Relaxed structures from a DFT study of interstitial H in amorphous In-Zn oxide (In:Zn = 5:1)

They can include metastable forms and reference structures, such as a clean host or a free molecule. Learned potentials proposed many of the starting structures, and made any amorphous part.

A periodic cell (HIn60O102Zn12, charge +1), relaxed in r2SCAN:
175
Lattice="13.2524 0 0 0 13.2524 0 0 0 13.2524" pbc="T T T"
O 12.199 5.501 0.012
O 1.999 6.801 0.003
In 10.791 7.045 0.042
In 6.826 9.706 0.028
O 4.313 2.293 0.083
O 4.729 9.887 0.243
In 7.452 6.474 0.306
Zn 4.275 11.716 0.337
O 6.396 4.695 0.496
O 8.97 0.069 0.587
In 10.111 11.499 0.588
O 11.399 2.891 0.714
O 6.083 12.693 0.76
O 1.726 4.129 0.887
Zn 9.762 4.373 1.088
O 1.504 9.313 1.293
O 3.09 12.928 1.321
O 6.878 8.134 1.371
O 8.418 10.544 1.414
O 11.685 10.243 1.498
In 4.802 1.025 1.689
In 10.171 1.41 1.669
In 12.992 11.994 1.729
In 1.641 2.217 1.756
In 12.674 4.587 1.825
In 2.34 5.916 1.843
In 12.965 8.298 1.883
O 10.945 7.674 2.024
O 8.394 5.737 2.107
O 11.065 12.784 2.1
O 8.829 2.978 2.168
In 6.996 4.107 2.405
O 3.508 7.633 2.375
O 0.589 0.561 2.519
In 7.206 11.94 2.479
O 0.4 6.338 2.636
Zn 10.207 9.527 2.668
O 5.972 2.345 2.93
O 10.863 4.767 2.872
O 3.236 1.812 3.054
O 0.37 3.278 3.135
Zn 7.332 8.589 3.082
In 2.289 9.365 3.282
O 0.905 11.296 3.291
In 2.467 12.812 3.346
In 9.878 6.56 3.477
O 5.522 12.937 3.461
O 8.384 13.188 3.615
O 3.034 5 3.661
O 3.494 10.977 3.745
O 10.9 1.663 3.791
O 5.785 4.834 3.984
O 9.119 8.468 3.99
O 0.098 8.872 3.957
O 6.828 10.371 3.96
In 12.998 1.437 4.247
In 4.318 3.274 4.162
In 9.772 3.44 4.151
In 4.367 6.88 4.15
In 10.309 12.778 4.225
O 10.748 10.638 4.267
Zn 1.216 4.469 4.424
O 6.401 7.503 4.443
In 6.761 1.058 4.565
In 12.833 10.814 4.837
In 5.175 11.294 4.895
O 8.871 5.367 4.975
O 1.758 0.586 5.14
O 2.736 8.189 5.06
O 8.234 2.405 5.225
O 11.268 7.069 5.22
O 12.24 12.902 5.231
In 0.174 7.417 5.402
Zn 7.042 8.997 5.54
In 6.863 5.68 5.601
O 0.314 2.907 5.669
O 5.116 1.797 5.786
In 10.403 9.034 5.76
O 1.094 5.676 5.913
O 10.622 3.736 6.157
O 3.385 3.776 6.174
O 4.795 6.292 6.194
O 1.221 10.538 6.182
O 6.459 12.648 6.154
O 5.299 9.485 6.412
O 9.626 13.012 6.359
O 3.813 11.731 6.519
In 2.056 2.245 6.583
O 8.56 9.685 6.632
In 10.085 5.738 6.678
In 3.112 9.556 6.707
In 1.861 12.459 6.695
In 9.386 1.909 6.824
O 11.691 10.507 6.801
In 2.888 5.942 6.912
In 8.118 11.7 6.891
O 7.543 6.985 7.188
In 12.324 3.308 7.29
O 6.75 4.329 7.277
In 11.561 12.7 7.332
In 5.072 3.238 7.365
O 0.141 8.143 7.418
In 4.889 0.099 7.473
O 10.466 7.563 7.684
In 5.502 7.766 7.699
O 11.286 1.563 7.797
O 2.797 0.774 7.853
O 3.321 7.799 7.958
In 0.124 10.179 8.104
O 0.281 12.579 8.075
O 0.826 2.727 8.372
O 12.492 5.068 8.379
In 8.653 8.342 8.435
H 9.272 3.76 8.554
O 9.426 4.75 8.557
O 8.811 2.196 8.748
O 2.976 4.899 8.713
O 2.174 10.141 8.712
O 5.47 1.765 8.775
In 12.307 7.097 8.825
O 7.722 11.859 8.867
In 7.289 5.34 9.059
O 6.742 8.937 9.09
O 5.543 6.423 9.336
In 1.065 4.602 9.399
O 4.704 12.4 9.385
O 10.924 12.517 9.351
In 1.15 0.975 9.487
Zn 7.248 2.094 9.827
In 6.158 10.861 9.796
In 10.463 1.433 9.921
In 2.499 8.325 9.881
O 8.617 6.714 10.021
O 0.937 6.82 10.012
O 9.515 9.541 9.971
O 12.687 10.096 10.094
Zn 4.01 5.638 10.23
O 4.511 9.744 10.282
In 9.244 11.646 10.323
In 3 11.213 10.433
In 4.421 0.873 10.641
O 2.666 1.918 10.607
O 7.158 3.927 10.612
Zn 5.506 8.014 10.646
O 1.329 12.509 10.632
In 10.003 5.219 10.695
O 11.434 6.89 10.747
O 12.479 1.098 10.763
O 10.867 3.344 10.878
In 12.513 12.144 10.903
O 8.899 0.396 10.953
O 3.753 7.331 11.248
Zn 8.498 8.251 11.183
In 11.243 9.182 11.257
O 0.715 4.218 11.404
O 6.272 1.425 11.464
O 4.083 4.318 11.516
O 2.116 9.591 11.645
O 7.316 11.155 11.682
O 10.78 11.293 11.888
O 3.657 12.581 11.941
In 0.386 6.412 12.031
O 6.828 7.929 12.043
In 12.501 2.772 12.142
In 5.797 3.461 12.215
In 2.544 3.232 12.306
In 7.45 13.236 12.44
O 9.706 8.649 12.633
Zn 1.843 13.176 12.62
O 9.332 5.558 12.771
O 12.667 8.318 12.786
Zn 0.643 9.952 12.813
O 1.073 1.725 13.01
O 0.268 11.876 12.976
In 3.245 8.457 13.139

A periodic cell (HIn60O102Zn12, charge +1), relaxed in HSE06:
175
Lattice="13.2524 0 0 0 13.2524 0 0 0 13.2524" pbc="T T T"
O 12.217 5.533 0.029
O 2.024 6.818 0.018
In 10.805 7.069 0.032
In 6.83 9.699 0.013
O 4.304 2.294 0.096
In 7.464 6.465 0.318
O 4.734 9.873 0.251
Zn 4.292 11.72 0.336
O 9.069 0.142 0.47
O 6.437 4.673 0.488
In 10.1 11.526 0.584
O 11.422 2.91 0.708
O 6.099 12.709 0.776
O 1.775 4.13 0.889
Zn 9.767 4.392 1.096
O 1.476 9.31 1.31
O 8.364 10.621 1.345
O 6.972 8.148 1.355
O 3.117 12.922 1.35
O 11.652 10.272 1.474
In 4.8 1.021 1.688
In 10.204 1.43 1.658
In 12.975 12.005 1.737
In 1.652 2.231 1.763
In 12.671 4.591 1.828
In 2.369 5.91 1.845
In 12.994 8.255 1.903
O 10.982 7.661 2.023
O 8.412 5.719 2.109
O 11.062 12.803 2.104
O 8.861 2.977 2.179
In 7.016 4.078 2.396
O 3.479 7.641 2.402
O 0.599 0.572 2.524
In 7.17 11.905 2.511
O 0.43 6.313 2.621
Zn 10.274 9.517 2.689
O 6 2.308 2.886
O 10.874 4.777 2.889
O 3.246 1.833 3.052
O 0.379 3.291 3.13
Zn 7.315 8.601 3.096
In 2.278 9.39 3.283
O 0.883 11.31 3.293
In 2.46 12.817 3.347
In 9.885 6.563 3.479
O 5.53 12.909 3.482
O 8.393 13.15 3.602
O 3.08 5.004 3.669
O 10.923 1.673 3.788
O 3.47 10.993 3.778
O 5.863 4.741 4.015
O 9.14 8.468 3.97
O 0.098 8.868 3.969
O 6.814 10.352 3.983
In 4.35 3.266 4.155
In 9.788 3.442 4.154
In 4.309 6.938 4.186
In 10.321 12.788 4.22
In 13.017 1.444 4.251
O 10.771 10.646 4.279
Zn 1.24 4.498 4.404
O 6.346 7.488 4.382
In 6.788 1.044 4.527
In 12.84 10.821 4.85
In 5.168 11.271 4.914
O 8.889 5.385 4.994
O 1.774 0.589 5.144
O 2.716 8.243 5.06
O 8.27 2.373 5.218
O 11.283 7.097 5.236
O 12.24 12.912 5.23
In 0.184 7.447 5.444
In 6.86 5.722 5.571
Zn 7.036 8.91 5.601
O 5.164 1.805 5.707
O 0.354 2.906 5.673
In 10.398 9.046 5.761
O 1.137 5.713 5.891
O 3.45 3.745 6.242
O 10.646 3.736 6.152
O 4.767 6.303 6.177
O 1.214 10.547 6.204
O 6.444 12.636 6.167
O 5.268 9.471 6.409
O 9.632 13.008 6.359
O 3.802 11.721 6.54
In 2.083 2.253 6.604
O 8.589 9.723 6.632
In 10.12 5.728 6.671
In 3.101 9.555 6.723
In 1.86 12.466 6.687
In 9.415 1.899 6.816
O 11.702 10.515 6.803
In 2.908 5.887 6.942
In 8.114 11.71 6.882
O 7.462 7.196 7.015
In 5.22 3.159 7.291
In 12.346 3.294 7.273
O 6.76 4.426 7.287
In 11.564 12.699 7.33
O 0.104 8.154 7.449
In 4.889 0.046 7.503
O 10.424 7.542 7.685
In 5.466 7.755 7.714
O 2.802 0.766 7.847
O 11.304 1.562 7.784
O 3.303 7.792 7.96
In 0.115 10.19 8.116
O 0.282 12.59 8.063
O 12.477 5.072 8.346
O 0.826 2.724 8.386
In 8.616 8.345 8.416
H 9.273 3.78 8.536
O 9.411 4.767 8.549
O 5.522 1.709 8.73
O 8.836 2.225 8.718
O 2.154 10.117 8.733
O 2.878 4.96 8.768
In 12.271 7.093 8.829
O 7.699 11.821 8.852
In 7.259 5.262 9.146
O 6.712 8.921 9.106
O 5.544 6.394 9.331
O 10.903 12.544 9.348
In 0.998 4.609 9.422
O 4.69 12.381 9.409
In 1.155 0.965 9.482
In 6.149 10.845 9.813
In 10.464 1.451 9.906
Zn 7.324 1.972 9.886
In 2.463 8.303 9.874
O 8.569 6.691 9.992
O 0.879 6.836 10.049
O 9.482 9.543 9.955
O 12.645 10.126 10.09
Zn 3.993 5.627 10.241
O 4.503 9.754 10.317
In 9.221 11.662 10.298
In 2.975 11.191 10.449
O 2.668 1.875 10.625
O 7.161 3.839 10.642
Zn 5.496 8.003 10.646
O 1.301 12.5 10.623
In 4.415 0.839 10.65
In 10.003 5.232 10.686
O 11.375 6.909 10.717
O 12.461 1.102 10.771
O 8.801 0.443 10.855
O 10.87 3.357 10.872
In 12.486 12.155 10.907
O 3.73 7.335 11.228
Zn 8.486 8.227 11.166
In 11.21 9.201 11.238
O 0.708 4.213 11.421
O 6.232 1.384 11.5
O 4.092 4.293 11.515
O 2.089 9.578 11.646
O 7.304 11.166 11.674
O 10.739 11.318 11.869
O 3.622 12.559 11.947
O 6.822 7.914 12.048
In 12.501 2.771 12.137
In 0.41 6.425 12.066
In 5.786 3.432 12.233
In 2.553 3.219 12.307
In 7.457 13.225 12.456
O 9.705 8.64 12.604
Zn 1.817 13.183 12.604
O 9.348 5.582 12.765
O 12.652 8.316 12.774
Zn 0.618 9.951 12.829
O 1.075 1.738 13.023
O 0.246 11.882 12.988
In 3.243 8.474 13.106

A periodic cell (HIn60O102Zn12, charge -1), relaxed in r2SCAN:
175
Lattice="13.2524 0 0 0 13.2524 0 0 0 13.2524" pbc="T T T"
O 7.807 2.595 0.103
O 12.084 5.409 0.104
In 6.824 9.728 0.054
O 4.711 9.822 0.247
In 7.259 6.53 0.292
In 10.302 6.501 0.43
O 6.115 4.874 0.522
Zn 4.219 11.609 0.486
O 11.07 2.71 0.615
In 10.145 11.545 0.713
O 6.078 12.65 0.734
O 2.069 4.05 0.922
O 8.802 13.187 1.039
O 1.532 9.32 1.33
O 6.805 8.186 1.419
O 3.096 12.869 1.442
O 8.521 10.453 1.541
In 4.786 0.952 1.647
O 11.717 10.245 1.597
In 1.651 2.214 1.797
O 8.633 5.831 1.828
In 2.362 5.907 1.829
In 12.937 8.3 1.843
In 13.006 11.992 1.825
In 10.003 1.437 1.933
In 12.558 4.651 1.959
In 7.247 4.035 2.081
O 10.955 7.641 2.092
O 11.102 12.831 2.2
O 3.531 7.628 2.305
In 7.319 11.999 2.464
O 0.624 0.565 2.601
O 5.946 2.432 2.564
O 0.431 6.337 2.619
Zn 10.19 9.506 2.697
O 3.278 1.841 3.043
O 8.595 2.712 3.042
O 0.386 3.316 3.131
Zn 7.349 8.701 3.093
O 10.974 4.831 3.189
In 2.311 9.415 3.298
O 0.948 11.303 3.375
In 2.497 12.84 3.438
O 5.67 13.042 3.463
In 9.882 6.581 3.562
O 5.997 4.918 3.739
O 3.088 5.056 3.688
O 3.557 11.028 3.828
O 8.463 13.202 3.771
O 10.995 1.675 3.92
In 4.464 3.414 3.896
O 0.142 8.851 3.97
O 6.845 10.465 3.98
In 4.414 6.949 4.105
O 9.091 8.484 4.062
In 6.993 1.356 4.181
In 13.073 1.431 4.342
O 10.79 10.625 4.296
In 10 3.488 4.379
In 10.388 12.764 4.379
Zn 1.28 4.462 4.455
O 6.408 7.608 4.468
In 12.854 10.774 4.901
O 8.902 5.358 5.014
O 2.852 8.242 5.016
In 5.243 11.461 4.955
O 1.833 0.638 5.208
O 5.535 2.224 5.317
O 11.233 7.169 5.304
O 12.345 12.899 5.329
In 0.131 7.404 5.423
In 6.899 5.733 5.479
Zn 7.066 9.138 5.557
H 8.586 2.304 5.707
O 0.374 2.931 5.738
In 10.369 9.138 5.842
O 1.141 5.699 5.918
O 3.45 3.745 6.205
O 4.861 6.218 6.159
O 1.233 10.524 6.239
O 10.776 3.98 6.251
O 5.318 9.504 6.45
O 6.344 12.664 6.371
O 9.703 12.87 6.387
O 3.764 11.719 6.607
In 2.112 2.282 6.713
In 3.14 9.565 6.72
O 8.534 9.801 6.722
In 1.796 12.466 6.724
In 10.006 5.923 6.777
O 11.726 10.521 6.848
In 2.951 5.888 6.934
In 5.277 3.212 7.101
O 7.031 4.234 7.133
O 7.65 6.976 7.149
In 8.099 11.884 7.086
In 9.207 2.761 7.362
In 12.375 3.336 7.39
O 0.201 8.132 7.426
In 11.49 12.801 7.428
In 5.552 7.756 7.65
O 10.51 7.711 7.778
In 4.816 13.177 7.776
O 2.74 0.715 7.929
O 3.364 7.779 7.927
O 11.175 1.721 7.952
O 0.216 12.611 8.122
In 0.098 10.166 8.173
O 5.415 1.778 8.525
O 0.857 2.741 8.47
O 9.445 4.639 8.459
In 8.65 8.451 8.491
O 12.454 5.069 8.565
O 2.922 4.955 8.78
O 2.142 10.085 8.763
O 8.624 1.552 8.866
In 12.37 7.16 8.867
In 7.365 5.314 8.968
O 6.704 8.915 9.107
O 7.711 11.812 9.068
O 5.576 6.347 9.237
In 1.099 0.919 9.541
In 1.058 4.638 9.521
O 10.857 12.435 9.451
Zn 7.012 2.069 9.666
O 4.657 12.396 9.696
O 8.652 6.729 9.887
In 2.551 8.242 9.893
In 10.386 1.304 10.021
In 6.144 10.817 9.978
O 0.947 6.821 10.09
O 12.587 9.96 10.144
Zn 4.128 5.519 10.249
O 9.496 9.47 10.166
O 4.466 9.674 10.269
O 7.109 3.866 10.445
In 10.101 5.243 10.449
In 2.942 11.137 10.495
Zn 5.519 7.951 10.59
In 9.185 11.564 10.574
O 2.584 1.79 10.728
O 1.233 12.411 10.659
O 12.449 1.046 10.81
O 11.517 6.831 10.762
In 12.428 12.02 10.939
O 10.662 3.251 11.085
In 4.325 0.785 11.164
O 6.296 1.298 11.3
O 3.812 7.227 11.257
Zn 8.522 8.071 11.253
O 9.224 0.249 11.46
O 4.233 4.133 11.463
O 0.652 4.181 11.508
In 11.212 9 11.489
O 2.121 9.497 11.668
O 7.336 11.053 11.766
O 6.787 7.934 12.036
O 10.789 11.122 12.05
In 0.219 6.442 12.096
O 3.444 12.399 12.129
In 12.483 2.66 12.219
In 2.592 3.236 12.302
In 6.024 3.395 12.253
O 9.127 5.322 12.387
Zn 1.681 13.151 12.631
In 7.564 0.462 12.717
Zn 9.448 3.386 12.734
O 9.682 8.255 12.769
Zn 0.684 9.956 12.841
O 12.741 8.352 12.857
O 1.007 1.717 13.093
O 4.339 1.994 13.092
O 0.21 11.853 13.051
O 1.938 6.746 13.233
In 3.242 8.374 13.163

A periodic cell (HIn60O102Zn12, charge -1), relaxed in HSE06:
175
Lattice="13.2524 0 0 0 13.2524 0 0 0 13.2524" pbc="T T T"
In 6.806 9.706 0.03
O 7.802 2.61 0.07
O 12.105 5.427 0.144
In 7.269 6.529 0.299
O 4.703 9.799 0.253
In 10.314 6.505 0.419
O 6.149 4.868 0.51
Zn 4.226 11.598 0.491
O 11.049 2.662 0.568
In 10.152 11.561 0.714
O 6.103 12.652 0.728
O 2.138 4.059 0.932
O 8.828 13.211 1.033
O 1.509 9.336 1.347
O 6.861 8.2 1.398
O 3.124 12.856 1.472
In 4.784 0.935 1.636
O 11.715 10.262 1.604
O 8.544 10.479 1.551
In 1.652 2.25 1.814
O 8.657 5.83 1.806
In 2.388 5.923 1.831
In 13.005 12.009 1.834
In 10.039 1.435 1.937
In 12.927 8.33 1.856
In 12.58 4.734 2.016
In 7.279 4.025 2.059
O 10.964 7.635 2.088
O 11.111 12.834 2.212
O 3.514 7.645 2.338
O 5.967 2.411 2.5
In 7.331 11.991 2.466
O 0.633 0.593 2.614
O 0.468 6.384 2.62
Zn 10.176 9.521 2.697
O 3.293 1.862 3.028
O 8.618 2.707 3.032
O 0.399 3.359 3.133
Zn 7.324 8.704 3.1
O 10.964 4.837 3.195
In 2.288 9.454 3.301
O 0.927 11.33 3.387
In 2.487 12.856 3.442
O 5.694 13.03 3.453
In 9.883 6.591 3.558
O 6.103 4.837 3.737
O 3.14 5.061 3.682
In 4.514 3.425 3.828
O 3.539 11.055 3.844
O 8.469 13.197 3.774
O 11.008 1.691 3.923
O 0.134 8.869 3.988
O 6.83 10.459 3.981
In 7.003 1.363 4.103
O 9.089 8.477 4.057
In 4.351 7.03 4.156
O 10.79 10.633 4.309
In 13.076 1.435 4.351
In 9.999 3.495 4.385
O 6.37 7.598 4.439
In 10.385 12.767 4.392
Zn 1.34 4.467 4.468
In 12.845 10.786 4.914
O 8.917 5.381 5.03
O 2.82 8.309 5.02
In 5.237 11.455 4.951
O 1.837 0.63 5.218
O 5.559 2.223 5.245
O 11.25 7.19 5.303
O 12.331 12.911 5.332
In 0.143 7.431 5.444
In 6.89 5.75 5.46
Zn 7.051 9.113 5.571
H 8.624 2.346 5.737
O 0.404 2.921 5.745
In 10.364 9.141 5.836
O 1.189 5.743 5.895
O 4.824 6.237 6.129
O 10.819 3.982 6.24
O 3.462 3.722 6.263
O 1.214 10.532 6.261
O 5.293 9.48 6.442
O 6.319 12.591 6.404
O 9.701 12.851 6.399
O 3.743 11.704 6.623
In 2.125 2.267 6.732
In 3.128 9.571 6.74
O 8.541 9.796 6.72
In 1.789 12.463 6.728
In 10.047 5.908 6.758
O 11.723 10.516 6.849
In 5.319 3.155 7.038
In 2.966 5.855 6.97
O 6.981 4.287 7.114
O 7.577 7.036 7.111
In 8.095 11.867 7.088
In 9.268 2.752 7.38
In 12.402 3.32 7.386
O 0.168 8.132 7.447
In 11.484 12.795 7.436
In 5.531 7.752 7.654
O 10.486 7.68 7.773
In 4.803 13.133 7.796
O 2.733 0.699 7.936
O 3.346 7.777 7.929
O 11.19 1.724 7.953
O 0.208 12.625 8.114
In 0.084 10.161 8.179
O 9.435 4.647 8.431
O 5.451 1.734 8.455
O 0.865 2.73 8.485
O 12.482 5.064 8.53
In 8.631 8.434 8.476
O 2.875 4.982 8.821
O 2.122 10.07 8.779
O 8.647 1.59 8.89
In 12.355 7.14 8.87
In 7.335 5.304 8.953
O 6.694 8.911 9.105
O 7.712 11.788 9.066
O 5.559 6.345 9.234
In 1.105 0.906 9.544
In 1.03 4.633 9.547
O 10.852 12.442 9.456
Zn 6.997 2.05 9.659
O 4.653 12.383 9.718
O 8.621 6.709 9.861
In 2.53 8.232 9.888
In 10.385 1.292 10.04
In 6.143 10.8 9.974
O 0.919 6.825 10.117
O 9.494 9.455 10.147
O 12.564 9.976 10.142
Zn 4.119 5.517 10.265
O 4.459 9.678 10.273
O 7.069 3.862 10.419
In 10.074 5.24 10.434
In 2.932 11.124 10.503
Zn 5.511 7.945 10.586
In 9.175 11.545 10.57
O 11.495 6.814 10.744
O 1.216 12.398 10.652
O 12.447 1.037 10.823
O 2.58 1.74 10.766
In 12.414 12.018 10.936
O 10.674 3.254 11.057
In 4.327 0.751 11.209
O 3.792 7.239 11.25
Zn 8.514 8.058 11.232
O 6.286 1.288 11.305
O 9.197 0.225 11.447
O 4.223 4.126 11.479
O 0.649 4.168 11.523
In 11.204 8.999 11.477
O 2.104 9.495 11.666
O 7.334 10.984 11.745
O 6.785 7.901 12.034
In 0.219 6.456 12.118
O 10.78 11.123 12.051
O 3.418 12.376 12.142
In 12.483 2.652 12.218
In 6.019 3.397 12.24
In 2.599 3.218 12.312
O 9.153 5.322 12.375
Zn 1.655 13.167 12.606
In 7.579 0.501 12.731
Zn 9.463 3.387 12.72
O 9.69 8.232 12.739
O 12.726 8.357 12.851
Zn 0.673 9.964 12.852
O 1.005 1.738 13.118
O 4.34 1.974 13.089
In 3.228 8.383 13.132
O 0.198 11.867 13.066
O 1.941 6.763 13.245

A periodic cell (HIn60O102Zn12, charge +1), relaxed in r2SCAN:
175
Lattice="13.2524 0 0 0 13.2524 0 0 0 13.2524" pbc="T T T"
O 12.263 5.495 -0.001
In 10.828 7.015 0.005
In 6.858 9.725 0.012
O 4.346 2.361 0.126
O 4.768 9.923 0.243
O 9.13 0.149 0.349
In 7.49 6.486 0.291
Zn 4.295 11.751 0.332
O 6.407 4.719 0.468
In 10.101 11.497 0.58
O 11.466 2.912 0.729
O 6.103 12.74 0.795
O 1.74 4.15 0.903
Zn 9.765 4.389 1.047
O 1.519 9.307 1.312
O 3.108 12.941 1.335
O 6.9 8.145 1.358
O 8.356 10.632 1.364
O 11.675 10.249 1.489
In 10.208 1.429 1.619
In 4.8 1.058 1.718
In 12.975 12.012 1.729
In 1.651 2.242 1.79
In 12.691 4.607 1.844
In 2.348 5.947 1.851
In 12.964 8.312 1.875
O 10.953 7.662 2.001
O 8.834 2.98 2.088
O 8.391 5.737 2.099
O 11.03 12.778 2.095
In 6.992 4.105 2.381
O 3.525 7.664 2.392
O 0.572 0.578 2.513
In 7.132 11.927 2.537
O 0.407 6.37 2.628
Zn 10.251 9.518 2.686
O 10.858 4.791 2.836
O 5.975 2.36 2.959
O 3.234 1.827 3.082
Zn 7.303 8.559 3.091
O 0.391 3.302 3.174
In 2.283 9.34 3.321
O 0.878 11.31 3.293
In 2.456 12.808 3.346
In 9.863 6.573 3.476
O 5.476 12.964 3.508
O 8.343 13.183 3.625
O 10.889 1.67 3.737
O 3.041 5.038 3.656
O 3.457 10.966 3.803
O 5.766 4.857 3.951
O 9.106 8.498 3.955
O 0.105 8.886 3.963
O 6.761 10.357 3.967
In 9.779 3.458 4.095
In 4.395 6.856 4.144
In 12.967 1.445 4.239
In 4.316 3.28 4.215
In 10.28 12.811 4.225
O 10.742 10.656 4.279
Zn 1.257 4.464 4.463
O 6.408 7.492 4.487
In 6.732 1.103 4.624
In 12.821 10.84 4.852
In 5.143 11.322 4.944
O 8.854 5.362 4.958
O 1.726 0.562 5.131
O 2.757 8.14 5.116
O 8.243 2.46 5.154
O 11.209 7.094 5.208
O 12.205 12.93 5.25
In 0.076 7.409 5.386
Zn 7.021 9.025 5.545
In 6.847 5.601 5.606
O 0.199 2.863 5.717
In 10.372 9.053 5.775
O 5.08 1.899 5.867
O 1.013 5.684 5.92
O 10.649 3.748 6.095
O 3.198 3.797 6.081
O 4.782 6.227 6.212
O 1.217 10.533 6.19
O 6.431 12.685 6.16
O 5.29 9.465 6.446
O 9.635 13.103 6.364
In 1.965 2.213 6.558
O 8.53 9.726 6.628
O 3.82 11.762 6.571
In 9.955 5.733 6.75
In 3.127 9.563 6.736
In 1.855 12.449 6.703
In 9.382 2.088 6.827
In 2.812 6.062 6.844
O 11.677 10.534 6.819
In 8.125 11.779 6.865
O 7.606 6.899 7.174
O 6.605 4.226 7.283
In 11.518 12.731 7.348
In 12.265 3.361 7.358
O 0.152 8.142 7.408
In 4.877 0.246 7.47
In 4.726 3.456 7.555
H 7.249 2.623 7.729
O 10.481 7.61 7.672
In 5.535 7.696 7.684
O 2.722 0.778 7.854
O 11.107 1.668 7.977
O 3.355 7.79 7.99
O 7.783 1.868 8.081
In 0.119 10.179 8.1
O 0.238 12.612 8.066
O 0.786 2.728 8.396
In 8.655 8.338 8.436
O 9.448 4.626 8.49
O 12.564 5.076 8.454
O 3.1 4.851 8.604
O 2.179 10.138 8.719
O 5.169 1.899 8.838
In 12.326 7.099 8.82
O 7.763 11.824 8.848
In 7.399 5.216 9.005
O 6.734 8.92 9.058
O 5.652 6.351 9.324
In 1.168 4.584 9.395
O 4.733 12.437 9.362
O 10.954 12.534 9.401
In 1.153 0.965 9.489
In 6.163 10.876 9.736
In 2.539 8.339 9.905
Zn 7.421 1.967 9.979
O 8.633 6.701 9.991
O 1.014 6.798 9.996
O 9.52 9.543 9.974
In 10.618 1.413 10.055
O 12.708 10.082 10.1
Zn 4.09 5.645 10.212
O 4.544 9.762 10.296
In 9.243 11.661 10.313
In 3.043 11.23 10.427
In 4.392 0.919 10.614
O 7.316 3.829 10.625
In 10.028 5.171 10.555
Zn 5.576 8.005 10.601
O 1.353 12.484 10.618
O 8.797 0.598 10.718
O 2.598 1.909 10.671
O 11.458 6.889 10.735
O 12.556 1.072 10.86
O 10.93 3.324 10.912
In 12.558 12.104 10.937
O 3.83 7.325 11.224
Zn 8.556 8.199 11.185
In 11.252 9.177 11.248
O 0.796 4.243 11.406
O 4.141 4.231 11.396
O 6.242 1.399 11.505
O 7.362 11.223 11.642
O 2.165 9.594 11.661
O 10.762 11.316 11.87
O 3.67 12.61 11.94
In 0.442 6.421 12.021
O 6.865 7.96 12.032
In 12.593 2.819 12.187
In 5.857 3.458 12.193
In 2.598 3.254 12.344
In 7.443 13.245 12.451
O 9.737 8.645 12.641
Zn 1.858 13.207 12.607
O 9.362 5.554 12.723
O 12.703 8.32 12.774
Zn 0.689 9.946 12.83
O 0.288 11.871 12.983
O 1.11 1.744 13.053
O 2.077 6.803 13.235
In 3.303 8.47 13.152
